Relaxed structures: amorphous SiO2/HfO2 with an oxide layer of 75% Dy and 25% Ga

Each slab has the added oxide between SiO2 below and HfO2 above. Learned potentials melted, quenched and relaxed it. DFT then relaxed only its middle, for up to 12 steps.

A slab (Dy6Ga2Hf24O108Si24), relaxed in r2SCAN:
164
Lattice="10.5 0 0 0 10.5 0 0 0 29" pbc="T T F"
O 3.771 7.743 5.322
O 9.585 5.311 5.426
O 9.465 2.635 5.549
O 9.933 0.17 5.6
O 1.26 6.575 5.599
O 5.697 9.625 5.603
O 1.648 9.165 5.7
O 7.476 1.032 5.963
Si 2.315 7.725 6.019
O 9.752 8.157 5.979
O 6.062 6.858 6.093
Si 5.131 8.196 6.109
Si 10.224 6.617 6.164
Si 9.016 1.282 6.317
O 4.958 1.707 6.3
Si 0.182 9.459 6.316
Si 6.038 0.501 6.426
Si 9.757 3.975 6.354
O 5.662 4.224 6.668
O 0.708 3.971 7.071
Si 4.71 3.021 7.238
O 3.136 3.356 7.265
Si 5.891 5.716 7.268
O 8.655 4.036 7.542
O 2.402 7.455 7.629
O 9.818 6.382 7.735
O 4.741 8.423 7.68
O 9.345 1.273 7.937
O 0.458 9.829 7.892
O 6.136 0.165 7.985
Si 1.774 3.389 8.136
O 4.539 5.926 8.159
O 7.151 5.95 8.256
Si 8.667 5.42 8.376
Si 3.788 7.325 8.435
O 1.317 1.88 8.567
Si 0.189 0.711 8.726
O 5.104 2.772 8.782
O 2.152 4.158 9.505
Si 5.89 10.303 9.546
O 8.948 5.062 9.926
O 3.46 7.808 9.928
Dy 8.418 2.609 10.033
O 6.787 9.022 9.953
O 4.362 10.188 9.986
O 10.062 0.522 10.205
O 1.81 9.994 10.229
Si 5.477 2.611 10.338
O 6.367 1.165 10.364
O 6.656 3.587 10.743
Si 3.214 9.254 10.679
Si 3.023 4.048 10.91
O 4.018 2.744 11.028
O 6.088 6.649 11.006
O 3.91 5.38 11.094
O 8.595 7.399 11.082
Si 7.033 7.936 11.152
Si 0.683 10.411 11.35
Si 9.057 5.832 11.442
O 9.651 3.052 11.485
O 0.12 5.898 11.82
O 1.966 3.974 12.099
Si 5.09 5.93 12.094
O 0.149 9.101 12.123
O 3.16 9.152 12.252
O 1.038 1.08 12.351
O 8.131 5.39 12.648
O 6.967 8.698 12.576
Si 1.092 5.114 12.88
O 5.448 4.648 13.06
Hf 10.113 2.251 13.241
O 4.785 7.038 13.219
Hf 8.902 8.987 13.293
O 9.044 0.387 13.399
O 2.045 6.17 13.609
Ga 7.15 4.181 13.655
Dy 1.795 8.426 13.824
O 8.181 2.713 13.902
O 0.263 4.177 13.898
O 10.136 8.039 14.586
Dy 5.597 8.539 14.76
Dy 4.021 5.734 14.967
O 7.793 9.076 15.074
O 0.084 1.881 15.203
O 3.352 7.867 15.222
Dy 8.205 1.068 15.483
O 6.632 4.285 15.46
O 1.812 9.927 15.618
O 6.203 0.851 15.985
O 5.728 6.796 15.978
Dy 0.621 3.899 16.112
O 2.528 4.944 16.334
O 9.111 4.975 16.354
Hf 9.283 8.423 16.413
Ga 0.795 0.675 16.542
Si 7.716 4.16 16.625
O 9.651 10.304 16.652
O 4.77 9.54 16.754
Hf 2.975 8.854 16.986
O 8.078 2.666 17.201
Si 5.54 0.373 17.371
O 0.965 2.189 17.581
O 0.143 7.415 17.573
O 7.905 7.539 17.697
O 3.787 7.165 17.806
O 4.437 1.419 17.912
Hf 5.691 6.36 17.997
O 0.61 4.823 18.146
O 7.26 4.882 18.061
O 1.737 9.635 18.325
O 4.556 4.718 18.411
Hf 2.556 5.601 18.365
Hf 9.319 5.834 18.388
O 6.585 10.216 18.471
O 9.378 9.523 19.262
Hf 4.067 2.786 19.371
Hf 7.879 2.847 19.391
Hf 0.72 3.019 19.423
Hf 0.574 8.471 19.433
Hf 7.618 8.749 19.437
O 9.273 4.26 19.607
O 2.466 4.126 19.653
O 6.157 7.204 19.713
O 9.439 1.769 19.844
O 1.978 6.964 19.756
O 2.369 1.745 19.907
O 5.991 2.248 19.867
O 9.377 7.074 19.919
O 0.65 3.047 21.516
O 4.156 3.046 21.51
O 7.654 3.048 21.513
O 0.655 8.298 21.526
O 4.157 8.299 21.526
O 7.658 8.301 21.527
O 0.654 0.52 21.713
O 4.155 0.519 21.712
O 7.655 0.52 21.72
O 0.656 5.772 21.714
O 4.156 5.772 21.709
O 7.655 5.775 21.715
Hf 2.405 1.637 21.996
Hf 5.904 1.635 21.998
Hf 9.404 1.638 22.002
Hf 2.406 6.889 22.007
Hf 5.905 6.89 22.006
Hf 9.406 6.89 22.008
Hf 0.654 4.301 23.1
Hf 4.155 4.299 23.095
Hf 7.653 4.299 23.098
Hf 0.654 9.554 23.109
Hf 4.154 9.554 23.11
Hf 7.655 9.552 23.113
O 2.404 0.203 23.53
O 5.901 0.201 23.534
O 9.406 0.203 23.534
O 2.406 3.008 23.465
O 5.903 3.006 23.467
O 9.401 3.007 23.473
O 2.406 5.448 23.528
O 5.902 5.447 23.527
O 9.404 5.448 23.528
O 2.405 8.26 23.48
O 5.906 8.257 23.482
O 9.408 8.26 23.483

A slab (Dy6Ga2Hf24O108Si24), relaxed in r2SCAN:
164
Lattice="10.5 0 0 0 10.5 0 0 0 29" pbc="T T F"
O 0.125 0.099 5.164
O 0.422 7.996 5.221
O 2.744 9.601 5.371
O 8.546 9.056 5.467
O 8.246 1.367 5.588
Si 1.164 9.407 5.629
O 8.871 6.288 5.731
O 7.656 3.997 5.772
Si 9.131 0.048 5.87
Si 9.46 7.758 5.951
O 4.395 0.877 6.32
O 6.388 6.367 6.308
O 4.925 8.612 6.385
Si 7.702 5.45 6.507
Si 7.792 2.586 6.578
Si 3.871 9.848 6.555
O 3.899 6.18 7.028
O 3.931 3.467 7.132
Si 5.206 7.167 7.068
O 6.352 2.299 7.231
O 1.158 9.436 7.241
Si 4.771 2.083 7.364
O 9.299 10.493 7.5
O 9.624 7.905 7.587
O 8.867 2.793 7.789
Si 3.706 4.853 7.964
Si 10.282 9.322 8.047
O 7.91 5.144 8.112
O 3.472 9.816 8.143
O 5.641 7.363 8.633
O 2.251 5.004 8.662
O 4.45 1.598 8.877
Si 8.786 3.986 8.9
O 4.746 5.008 9.207
O 10.224 4.532 9.339
Si 3.649 0.301 9.441
O 10.407 9.399 9.63
O 2.112 0.697 9.748
Si 1.26 4.493 9.846
Si 4.991 6.51 9.871
O 7.89 3.522 10.112
O 3.519 7.137 10.35
O 1.47 3.041 10.515
O 4.291 10.434 10.9
Si 1.606 1.529 11.03
O 1.52 5.531 11.044
Si 9.963 9.936 11.063
O 5.899 6.339 11.163
O 8.398 10.334 11.161
O 6.442 1.493 11.288
Si 7.127 2.992 11.362
O 0.214 0.812 11.476
Si 2.717 6.467 11.611
O 6.199 4.048 12.093
O 10.174 8.714 12.067
Si 7.673 0.826 12.18
O 2.618 1.368 12.281
Si 3.89 0.311 12.496
O 8.225 2.388 12.488
O 3.866 5.795 12.503
Si 5.547 5.58 12.656
O 1.753 7.292 12.687
Si 0.152 7.531 13.023
O 3.444 9.356 13.07
O 9.496 6.398 13.159
O 6.758 6.532 13.402
O 4.836 1.093 13.602
O 7.603 0.194 13.672
O 5.194 4.733 14.111
Si 8.14 6.152 14.121
Dy 6.465 3.017 14.223
O 0.444 3.246 14.332
O 0.396 8.141 14.5
O 8.097 4.597 14.581
Hf 2.558 8.665 14.705
O 2.283 0.157 15.053
O 9.891 0.146 15.16
Si 8.284 0.453 15.163
Hf 0.972 1.679 15.237
O 3.146 6.806 15.483
O 8.502 6.963 15.523
O 7.92 1.944 15.623
Dy 3.855 4.618 15.767
O 4.226 9.157 15.847
Dy 4.248 0.892 15.901
Dy 9.882 4.292 15.907
O 5.406 2.894 16.126
Hf 9.69 8.601 16.12
O 7.822 9.729 16.144
O 2.656 2.569 16.173
Ga 4.544 7.513 16.594
O 1.074 8.895 16.749
O 5.395 5.856 16.769
O 0.239 2.458 16.929
O 0.59 5.778 16.894
Dy 6.999 2.558 17.68
O 5.789 0.63 17.806
O 8.422 4.391 17.826
Dy 7.268 6.337 17.823
O 5.951 8.153 17.945
O 3.204 0.794 18.032
O 8.778 8.147 17.965
O 2.925 4.461 18.133
O 3.328 7.795 18.14
O 8.398 0.913 18.179
Hf 1.902 2.48 18.224
Hf 1.714 6.28 18.404
Hf 1.977 9.511 18.428
Hf 7.221 9.735 18.357
O 0.823 0.538 18.868
O 5.502 2.829 19.312
O 0.808 8.101 19.277
O 0.293 2.9 19.469
O 5.68 6.007 19.514
Hf 4.598 0.906 19.566
Hf 9.626 1.164 19.684
Hf 9.47 4.436 19.654
Hf 4.343 4.475 19.673
O 0.567 5.54 19.72
Hf 4.699 7.861 19.691
Ga 9.542 7.923 19.794
O 5.825 9.715 19.93
O 8.473 6.32 19.997
O 3.085 2.592 20.054
O 3.205 6.23 20.147
O 3.254 9.634 20.087
O 8.618 9.652 20.074
O 8.325 2.728 20.151
O 4.325 0.931 21.756
O 9.578 0.933 21.768
O 4.325 4.439 21.761
O 9.577 4.435 21.769
O 4.325 7.931 21.758
O 9.578 7.93 21.768
O 1.796 4.435 21.949
O 1.798 0.931 21.954
O 7.05 0.933 21.958
O 7.051 4.433 21.958
O 1.795 7.929 21.954
O 7.049 7.933 21.961
Hf 2.915 2.684 22.236
Hf 8.168 2.683 22.249
Hf 2.916 6.183 22.241
Hf 2.913 9.681 22.238
Hf 8.167 6.185 22.252
Hf 8.165 9.683 22.25
Hf 0.333 0.931 23.349
Hf 5.576 0.931 23.343
Hf 0.334 4.432 23.35
Hf 5.579 4.433 23.346
Hf 5.575 7.932 23.347
Hf 0.331 7.93 23.352
O 4.283 2.684 23.71
O 9.537 2.683 23.723
O 4.281 6.191 23.719
O 9.535 6.188 23.729
O 4.282 9.684 23.711
O 9.538 9.684 23.722
O 1.48 2.685 23.765
O 6.724 2.683 23.77
O 1.48 6.178 23.772
O 6.723 6.181 23.774
O 1.481 9.679 23.771
O 6.724 9.683 23.774

A slab (Dy6Ga2Hf24O108Si24), relaxed in r2SCAN:
164
Lattice="10.5 0 0 0 10.5 0 0 0 29" pbc="T T F"
O 7.008 1.477 5.264
O 7.602 4.289 5.298
O 7.91 9.407 5.35
O 3.692 1.853 5.465
O 8.846 6.849 5.523
O 3.615 4.779 5.565
O 2.352 7.379 5.64
O 5.194 10.15 5.669
O 0.074 8.82 5.873
Si 6.789 10.482 5.909
Si 7.038 2.917 6.034
O 2.514 9.981 5.967
Si 9.007 8.393 6.076
Si 3.836 0.393 6.219
Si 3.943 3.288 6.219
Si 7.943 5.652 6.17
Si 2.973 6.073 6.388
Si 1.629 8.667 6.361
O 6.534 6.389 6.482
O 5.534 3.272 6.575
O 1.665 5.462 7.139
O 8.116 2.613 7.2
O 2.869 3.189 7.449
O 4.109 6.675 7.394
O 8.678 5.124 7.534
O 6.96 10.434 7.53
O 8.649 8.45 7.674
O 3.984 0.674 7.824
O 0.127 3.354 7.753
Si 5.672 6.67 7.813
Si 1.584 4.051 7.917
Si 9.042 3.619 8.048
O 1.655 8.47 7.987
Si 7.398 9.168 8.45
O 6.181 8.06 8.509
O 5.913 5.393 8.781
Si 3.385 0.745 9.317
O 1.959 0.007 9.475
O 1.796 4.439 9.487
Si 1.558 8.943 9.494
O 8.838 3.478 9.639
O 3.086 2.238 9.793
O 7.975 9.521 9.931
O 0.044 8.759 9.976
O 4.388 0.14 10.445
O 2.631 8.197 10.415
O 9.919 0.707 10.532
O 6.346 2.969 10.644
Si 2.3 3.378 10.581
Si 9.416 9.649 10.694
Dy 5.299 4.949 10.833
Si 7.861 3.322 10.92
O 0.961 2.813 11.377
Si 10.247 1.754 11.685
O 3.259 3.905 11.734
O 7.676 4.744 11.767
O 4.272 6.648 11.867
Si 3.211 7.834 11.876
O 8.832 2.501 12.025
Si 4.283 0.146 12.06
O 9.402 9.328 12.262
O 4.234 9.052 12.506
O 5.663 0.818 12.598
O 3.046 0.867 12.807
O 1.929 7.746 12.829
O 0.291 1.118 13.085
Si 7.337 4.612 13.385
Dy 2.169 2.753 13.497
O 6.262 5.739 13.535
Ga 0.028 9.854 13.636
O 6.733 3.095 13.685
Si 5.914 1.701 13.914
Dy 5.404 7.599 14.171
O 7.484 8.633 14.171
O 8.644 4.753 14.329
O 3.131 4.32 14.533
Ga 1.722 7.789 14.644
O 7.033 0.83 14.73
O 4.524 1.865 14.741
O 10.359 8.268 14.738
O 1.814 9.606 14.928
O 9.355 0.096 14.967
Dy 9.002 2.446 14.965
O 3.449 6.867 15.12
Si 7.842 9.939 15.059
Dy 8.659 6.904 15.222
O 0.777 2.715 15.302
Hf 3.516 0.254 15.52
Si 2.691 5.451 15.492
O 1.137 6.058 15.453
O 4.961 9.466 15.583
O 6.58 6.799 15.974
O 7.612 2.851 16.531
O 7.706 9.469 16.599
Dy 0.391 9.599 16.707
O 2.134 0.829 16.965
O 2.585 4.932 17.069
O 9.655 7.411 17.192
O 4.638 0.905 17.288
O 9.944 1.158 17.33
Hf 0.869 2.55 17.303
O 1.74 7.937 17.392
O 10.286 4.34 17.467
O 5.185 4.364 17.594
O 4.512 7.861 17.6
Hf 5.838 9.538 17.572
Hf 0.881 6.167 17.712
Hf 6.155 2.493 17.794
Hf 5.918 6.319 17.779
O 6.912 0.605 18.421
O 7.701 5.767 18.519
O 6.828 8.106 18.642
O 2.315 2.76 18.73
Hf 3.588 4.432 18.946
Hf 3.296 0.879 18.95
Hf 8.768 0.996 18.992
Hf 8.94 4.296 19.014
Hf 8.708 7.724 18.965
Hf 3.114 8.063 19.015
O 2.093 9.807 19.096
O 7.564 2.855 19.187
O 2.227 6.137 19.226
O 9.567 9.587 19.186
O 4.664 9.725 19.398
O 4.736 2.603 19.459
O 10.115 2.58 19.46
O 4.782 6.074 19.511
O 10.058 6.136 19.463
O 3.59 0.893 21.106
O 8.839 0.876 21.105
O 3.59 4.387 21.099
O 8.84 4.377 21.1
O 3.59 7.895 21.102
O 8.84 7.879 21.103
O 0.869 0.886 21.301
O 6.119 0.884 21.298
O 0.869 4.384 21.301
O 6.119 4.384 21.295
O 0.867 7.889 21.302
O 6.119 7.887 21.297
Hf 5.004 2.635 21.584
Hf 10.255 2.633 21.587
Hf 5.007 6.136 21.581
Hf 10.257 6.133 21.586
Hf 5.002 9.636 21.588
Hf 10.253 9.636 21.59
Hf 2.34 0.889 22.692
Hf 7.588 0.879 22.69
Hf 2.345 4.386 22.687
Hf 7.592 4.379 22.685
Hf 2.342 7.889 22.689
Hf 7.59 7.879 22.688
O 1.194 2.638 23.117
O 3.637 2.642 23.061
O 6.443 2.632 23.112
O 8.884 2.627 23.058
O 1.199 6.138 23.112
O 3.64 6.139 23.053
O 6.446 6.133 23.109
O 8.889 6.123 23.058
O 1.192 9.641 23.119
O 3.635 9.64 23.063
O 6.442 9.632 23.116
O 8.884 9.624 23.064

A slab (Dy6Ga2Hf24O108Si24), relaxed in r2SCAN:
164
Lattice="10.5 0 0 0 10.5 0 0 0 29" pbc="T T F"
O 9.705 2.914 5.234
O 0.666 5.363 5.152
O 2.442 7.147 5.521
O 4.953 0.424 5.593
O 10.183 0.298 5.661
O 7.594 1.298 5.672
O 0.193 8.203 5.758
O 2.316 9.972 5.759
Si 9.18 1.547 6.011
Si 10.303 4.247 5.967
O 4.221 5.457 6
Si 0.956 6.766 5.975
O 5.508 2.968 6.128
O 4.506 8.368 6.22
Si 0.749 9.684 6.224
Si 6.073 1.426 6.274
O 6.653 5.391 6.265
Si 3.874 9.891 6.295
O 9.153 5.271 6.426
Si 3.725 6.947 6.457
Si 5.353 4.503 6.645
O 0.578 3.699 7.289
Si 7.882 5.614 7.271
O 9.308 1.839 7.609
O 0.909 6.389 7.574
O 6.154 0.969 7.84
O 7.91 7.113 7.921
O 0.769 9.697 7.857
O 3.804 10.355 7.859
O 3.369 6.848 8.054
O 5.13 4.514 8.266
Si 10.492 2.656 8.384
O 7.689 4.542 8.492
Si 4.909 0.551 8.809
O 1.204 1.643 8.762
Si 2.011 6.292 8.76
Si 1.003 0.085 9.215
Si 6.327 4.647 9.369
O 2.201 4.852 9.458
Si 7.618 7.194 9.534
O 9.947 3.393 9.705
O 5.223 9.761 9.76
O 4.657 1.751 9.859
O 6.346 6.202 9.938
O 1.52 7.315 9.925
O 7.506 8.714 10.017
O 10.166 10.497 10.163
O 8.861 6.532 10.341
O 2.222 10.267 10.267
O 6.543 3.452 10.419
Si 6.439 9.658 10.811
Si 5.855 2.078 10.938
O 6.848 0.769 11.016
Si 2.487 4.475 11.018
O 3.999 4.025 11.215
Si 10.306 3.326 11.277
O 1.412 3.343 11.447
Si 1.551 7.202 11.538
Si 9.931 0.383 11.73
O 9.656 1.999 11.911
O 2.291 5.821 11.921
Si 9.268 6.241 11.852
Si 2.286 10.079 11.896
O 9.703 4.645 12.023
O 0.073 7.136 12.179
O 2.279 8.47 12.182
O 6.134 9.035 12.251
O 0.895 0.237 12.513
O 5.452 2.357 12.482
O 8.866 10.071 12.538
Si 4.658 3.8 12.727
O 3.489 0.156 12.772
O 5.61 4.997 13.067
O 8.276 6.344 13.101
Dy 6.046 7.057 13.486
O 3.388 3.588 13.692
Dy 7.195 10.39 13.862
Ga 3.684 9.874 14.428
Hf 9.427 5.038 14.488
O 10.469 3.37 14.57
O 4.27 8.165 14.62
O 7.059 8.564 14.834
Dy 0.339 1.317 14.882
O 8.706 0.667 15.345
O 2.045 9.748 15.325
O 5.277 0.045 15.367
Hf 3.235 3.454 15.63
O 10.492 6.243 15.564
O 5.761 6.457 15.578
O 5.213 3.026 15.759
O 2.358 1.728 15.933
O 8.12 4.794 15.852
Dy 1.782 7.478 16.096
O 2.724 5.345 16.243
Hf 5.677 8.294 16.282
Ga 5.451 1.402 16.63
Dy 5.986 4.884 16.924
O 0.216 0.915 17.098
Hf 2.189 0.074 17.308
Hf 8.696 0.346 17.312
O 3.667 8.674 17.336
O 0.813 8.971 17.525
O 7.472 9.256 17.493
O 7.057 1.603 17.563
Dy 9.488 5.19 17.656
O 3.788 3.567 17.757
O 0.647 3.716 17.792
O 4.22 0.874 17.908
O 5.99 7.149 18.069
O 1.006 6.464 18.158
O 7.507 4.435 18.309
Hf 2.34 4.965 18.253
O 9.04 6.887 18.88
O 9.095 1.385 19.041
O 2.015 1.145 19.111
O 3.697 6.1 19.068
Hf 0.372 2.365 19.229
Hf 4.058 7.985 19.239
Hf 0.325 8.054 19.234
Hf 7.471 8.104 19.178
Hf 3.805 2.303 19.325
Hf 7.568 2.777 19.305
O 9.206 9.217 19.747
O 5.624 3.144 19.756
O 2.223 3.632 19.843
O 9.363 3.764 19.833
O 2.237 8.788 19.782
O 5.709 9.019 19.853
O 0.461 2.502 21.447
O 3.964 2.5 21.442
O 7.463 2.504 21.442
O 0.47 7.753 21.429
O 3.964 7.751 21.44
O 7.463 7.753 21.433
O 0.469 5.027 21.631
O 3.967 5.027 21.632
O 7.467 5.031 21.63
O 0.467 10.282 21.626
O 3.968 10.278 21.639
O 7.465 10.281 21.633
Hf 2.217 3.912 21.926
Hf 5.717 3.913 21.921
Hf 9.216 3.916 21.927
Hf 2.216 9.164 21.918
Hf 5.717 9.165 21.923
Hf 9.216 9.168 21.912
Hf 0.466 1.247 23.027
Hf 3.967 1.25 23.028
Hf 7.467 1.252 23.026
Hf 0.469 6.504 23.015
Hf 3.968 6.498 23.023
Hf 7.468 6.503 23.018
O 2.213 0.102 23.446
O 9.219 0.104 23.443
O 2.216 2.544 23.402
O 5.714 2.545 23.397
O 9.21 2.548 23.404
O 2.219 5.354 23.448
O 5.718 5.352 23.446
O 9.218 5.358 23.445
O 2.211 7.796 23.393
O 5.72 7.793 23.395
O 9.218 7.799 23.383
O 5.719 0.102 23.454

A slab (Dy6Ga2Hf24O108Si24), relaxed in r2SCAN:
164
Lattice="10.5 0 0 0 10.5 0 0 0 29" pbc="T T F"
O 9.567 7.525 5.04
O 6.724 8.22 5.019
O 1.742 6.793 5.496
O 4.538 7.1 5.54
Si 8.147 7.855 5.808
Si 0.199 6.823 6.019
Si 5.357 8.448 5.957
O 7.968 3.675 6.189
O 10.166 5.298 6.268
Si 3.17 6.574 6.269
O 4.016 9.436 6.3
O 6.979 1.038 6.481
O 5.403 3.307 6.469
O 3.407 5.007 6.52
O 8.493 9.266 6.59
O 7.877 6.436 6.653
Si 6.842 2.643 6.817
Si 8.683 5.002 6.875
O 6.141 8.973 7.314
Si 7.304 10.127 7.302
Si 4.506 4.257 7.436
O 0.11 7.643 7.421
O 3.148 7.397 7.673
Si 3.329 9.028 7.748
O 1.824 9.548 7.997
O 5.345 5.358 8.349
O 6.963 2.756 8.427
O 3.683 3.305 8.447
O 8.854 4.557 8.448
Si 0.592 8.653 8.585
O 7.638 0.006 8.829
O 9.391 1.949 9.074
O 4.172 9.455 9.064
O 10.077 9.801 9.068
Si 8.35 3.175 9.168
Si 9.041 0.405 9.585
O 1.005 7.75 9.834
Si 3.146 3.802 9.94
Si 5.493 5.754 9.929
O 5.332 7.335 10.015
O 1.659 4.524 10.068
Si 4.571 8.681 10.422
O 4.197 4.94 10.622
O 8.133 3.316 10.743
O 6.885 5.487 10.683
O 3.234 2.519 10.882
O 9.616 5.432 11.033
O 9.035 0.262 11.182
O 3.251 8.166 11.235
Si 0.668 5.056 11.303
Si 1.669 7.953 11.27
O 5.43 9.611 11.361
Si 8.136 4.762 11.48
O 1.434 6.453 11.915
O 0.97 9.13 12.131
O 2.688 0.547 12.407
Si 3.565 1.924 12.366
O 5.089 1.445 12.475
O 0.878 4.109 12.553
Si 8.749 0.18 12.794
Si 5.62 10.424 12.769
O 7.179 0.009 12.976
O 7.971 4.619 13.034
Dy 3.161 5.258 13.205
Si 1.796 10.046 13.297
O 9.168 1.587 13.508
O 3.132 3.019 13.466
O 9.356 9.451 13.705
O 4.908 9.68 13.979
Dy 0.76 2.602 14.127
O 4.653 6.536 14.1
O 2.338 8.745 14.098
O 1.009 0.463 14.338
Dy 0.25 7.685 14.469
O 1.939 6.163 14.634
Ga 4.043 8.237 14.617
Dy 7.904 3.216 14.751
O 6.339 1.756 15.133
Dy 9.419 0.11 15.755
O 9.749 2.346 15.824
O 7.549 5.288 15.794
O 10.119 6.051 15.832
O 1.344 3.62 15.963
Dy 5.464 6.02 16.224
O 0.193 8.852 16.197
O 4.064 7.871 16.398
Hf 1.891 5.472 16.508
O 3.785 4.753 16.626
Si 8.681 6.146 16.585
Si 6.502 1.565 16.72
O 8.164 7.676 16.762
O 7.454 2.896 16.993
O 7.469 0.255 17.082
Hf 0.475 2.557 17.516
O 0.078 0.604 17.652
O 5.259 1.774 17.773
O 1.638 7.039 17.792
O 5.915 7.128 18.008
O 8.898 5.447 18.093
Ga 3.961 8.548 18.138
O 2.29 2.03 18.223
Hf 0.612 8.922 18.153
Hf 7.234 8.746 18.317
O 1.946 4.521 18.426
O 2.456 9.687 18.363
O 5.425 9.665 18.409
Hf 3.837 3.524 18.533
O 5.755 4.509 18.473
O 9.161 9.348 18.669
Hf 7.734 3.667 18.798
O 9.599 2.673 18.988
O 3.805 7.275 19.497
Hf 9.085 0.694 19.666
Hf 5.586 0.788 19.726
Hf 1.993 6.135 19.715
Hf 5.632 6.15 19.742
Hf 2.402 0.719 19.782
O 7.28 2.024 19.761
O 0.363 7.606 19.804
O 7.454 7.446 19.888
O 4.021 2.132 20.001
Hf 9.239 6.444 19.951
O 3.839 4.873 20.185
O 7.342 10.121 20.196
O 0.473 10.497 20.215
O 7.485 4.969 20.329
O 0.281 5.087 20.335
O 3.947 10.134 20.377
O 2.138 0.863 21.927
O 5.65 0.864 21.924
O 9.143 0.869 21.924
O 2.146 6.112 21.919
O 5.641 6.114 21.921
O 9.142 6.117 21.919
O 2.144 3.583 22.115
O 5.643 3.585 22.111
O 9.143 3.59 22.119
O 2.141 8.835 22.116
O 5.642 8.836 22.12
O 9.142 8.84 22.115
Hf 0.394 4.701 22.402
Hf 3.893 4.701 22.402
Hf 7.392 4.703 22.401
Hf 3.892 9.949 22.407
Hf 0.392 9.955 22.408
Hf 7.392 9.955 22.409
Hf 2.142 2.116 23.51
Hf 5.643 2.117 23.506
Hf 9.142 2.117 23.51
Hf 2.141 7.362 23.505
Hf 5.641 7.364 23.508
Hf 9.141 7.367 23.503
O 0.39 0.821 23.885
O 3.894 0.82 23.876
O 7.396 0.822 23.884
O 0.393 3.264 23.933
O 3.893 3.262 23.932
O 7.39 3.265 23.931
O 0.394 6.071 23.873
O 3.893 6.068 23.877
O 7.391 6.071 23.876
O 0.39 8.512 23.932
O 3.889 8.511 23.935
O 7.392 8.513 23.934

A slab (Dy6Ga2Hf24O108Si24), relaxed in r2SCAN:
164
Lattice="10.5 0 0 0 10.5 0 0 0 29" pbc="T T F"
O 8.241 4.316 5.258
O 5.349 4.508 5.391
O 0.232 5.026 5.377
O 10.277 2.437 5.78
O 2.716 5.594 5.791
O 0.695 7.567 5.848
Si 9.689 3.949 5.964
O 0.072 10.287 6.026
Si 6.854 4.629 6.073
O 8.18 1.117 6.22
Si 1.188 6.043 6.195
O 2.595 9.152 6.207
Si 3.985 4.705 6.316
O 5.634 1.477 6.44
Si 0.996 9.025 6.514
Si 9.772 1.103 6.578
O 3.477 3.138 6.555
O 6.851 6.189 6.583
O 5.046 8.304 7.019
Si 7.044 1.832 7.135
O 6.988 3.467 7.224
Si 4.295 1.884 7.252
Si 3.743 9.258 7.356
Si 5.669 6.847 7.522
O 3.729 0.395 7.569
O 9.613 4.097 7.591
O 4.532 5.652 7.567
O 0.929 5.877 7.806
O 0.747 9.041 8.125
O 9.845 1.242 8.229
O 7.288 1.22 8.631
O 4.702 2.615 8.637
Si 10.188 5.199 8.629
O 3.22 8.6 8.749
O 8.946 6.193 8.914
O 6.398 7.083 8.947
Si 8.689 0.55 9.135
Si 1.695 8.901 9.418
O 8.478 9.506 9.357
Si 7.539 6.339 9.813
O 0.392 4.489 9.975
Si 4.208 2.413 10.13
O 2.809 3.251 10.08
O 1.248 10.318 10.319
O 1.355 7.745 10.436
O 4.133 0.834 10.457
O 6.782 5.069 10.525
O 9.237 1.002 10.662
Si 1.503 3.708 10.877
O 5.245 3.063 11.146
O 7.942 7.207 11.136
Si 0.285 0.794 11.228
O 0.934 2.277 11.48
Dy 8.156 9.471 11.516
O 5.927 9.412 11.559
Si 5.928 4.376 11.748
Si 4.586 10.341 11.668
O 3.348 9.539 12.246
O 2.028 4.408 12.3
Dy 1.442 8.49 12.395
O 4.68 5.188 12.455
O 0.052 0.057 12.657
O 9.194 5.365 12.742
Si 8.594 6.863 12.651
O 9.691 8.022 12.655
O 7.017 3.901 12.846
O 5.122 0.854 12.862
O 2.69 6.919 13
Si 3.172 5.434 13.082
O 9.484 2.761 13.304
Si 8.537 4.025 13.441
O 7.368 7.105 13.689
O 7.801 9.966 13.665
Dy 1.069 2.781 13.995
Dy 5.926 9.018 14
Si 4.543 1.266 14.299
O 3.117 1.998 14.393
Hf 9.465 0.007 14.687
O 3.078 5.042 14.667
O 8.345 4.33 15.036
O 4.175 10.301 15.023
O 5.73 1.902 15.119
O 0.814 0.928 15.171
O 10.012 8.79 15.572
O 8.426 1.245 15.747
O 0.887 4.143 15.653
Dy 7.4 6.312 15.838
Hf 7.186 2.848 16.041
O 6.006 8.114 15.962
Hf 2.557 0.505 16.087
O 6.037 4.628 16.086
Si 2.21 5.015 16.073
O 1.448 6.317 16.834
O 3.107 4.236 17.184
O 1.741 9.583 17.215
Hf 0.161 8.114 17.335
O 3.242 1.7 17.461
O 9.133 6.555 17.469
O 8.417 3.222 17.632
Dy 10.26 4.466 17.695
O 5.848 2.713 17.817
O 3.974 6.515 17.787
Hf 5.23 8.067 17.84
O 4.308 9.89 17.824
O 0.688 2.502 17.915
Hf 5.13 4.737 17.916
O 6.485 6.344 17.85
O 9.65 9.87 18.003
Ga 4.999 1.089 18.304
Ga 10.448 0.973 18.518
O 6.714 0.799 19.045
Hf 2.398 2.792 19.11
O 1.397 7.96 19.091
O 6.711 8.434 19.082
O 1.328 4.661 19.241
Hf 2.542 6.252 19.241
Hf 2.652 9.69 19.216
Hf 7.492 2.829 19.33
Hf 7.932 6.325 19.3
Hf 8.087 9.805 19.353
O 6.529 4.582 19.495
O 1.453 0.801 19.553
O 3.846 4.473 19.663
O 9.083 4.668 19.692
O 3.92 8.095 19.746
O 3.916 1.18 19.795
O 9.084 1.242 19.752
O 9.116 7.994 19.787
O 2.717 2.833 21.385
O 7.966 2.827 21.386
O 2.715 6.328 21.385
O 7.965 6.331 21.385
O 2.715 9.827 21.384
O 7.965 9.829 21.386
O 5.244 2.828 21.583
O 10.496 2.828 21.581
O 5.244 6.33 21.58
O 10.494 6.324 21.582
O 5.245 9.829 21.582
O 10.492 9.827 21.582
Hf 4.133 1.078 21.866
Hf 9.381 1.078 21.868
Hf 4.13 4.579 21.868
Hf 9.381 4.576 21.868
Hf 4.13 8.079 21.867
Hf 9.38 8.075 21.867
Hf 1.468 2.828 22.971
Hf 6.718 2.828 22.972
Hf 1.468 6.325 22.971
Hf 6.717 6.329 22.97
Hf 1.467 9.826 22.969
Hf 6.719 9.828 22.973
O 2.765 1.08 23.337
O 8.015 1.081 23.343
O 2.764 4.581 23.344
O 8.012 4.579 23.34
O 2.765 8.078 23.342
O 8.016 8.078 23.344
O 0.323 1.078 23.394
O 5.573 1.078 23.397
O 0.321 4.576 23.398
O 5.571 4.58 23.395
O 0.324 8.076 23.392
O 5.574 8.081 23.394
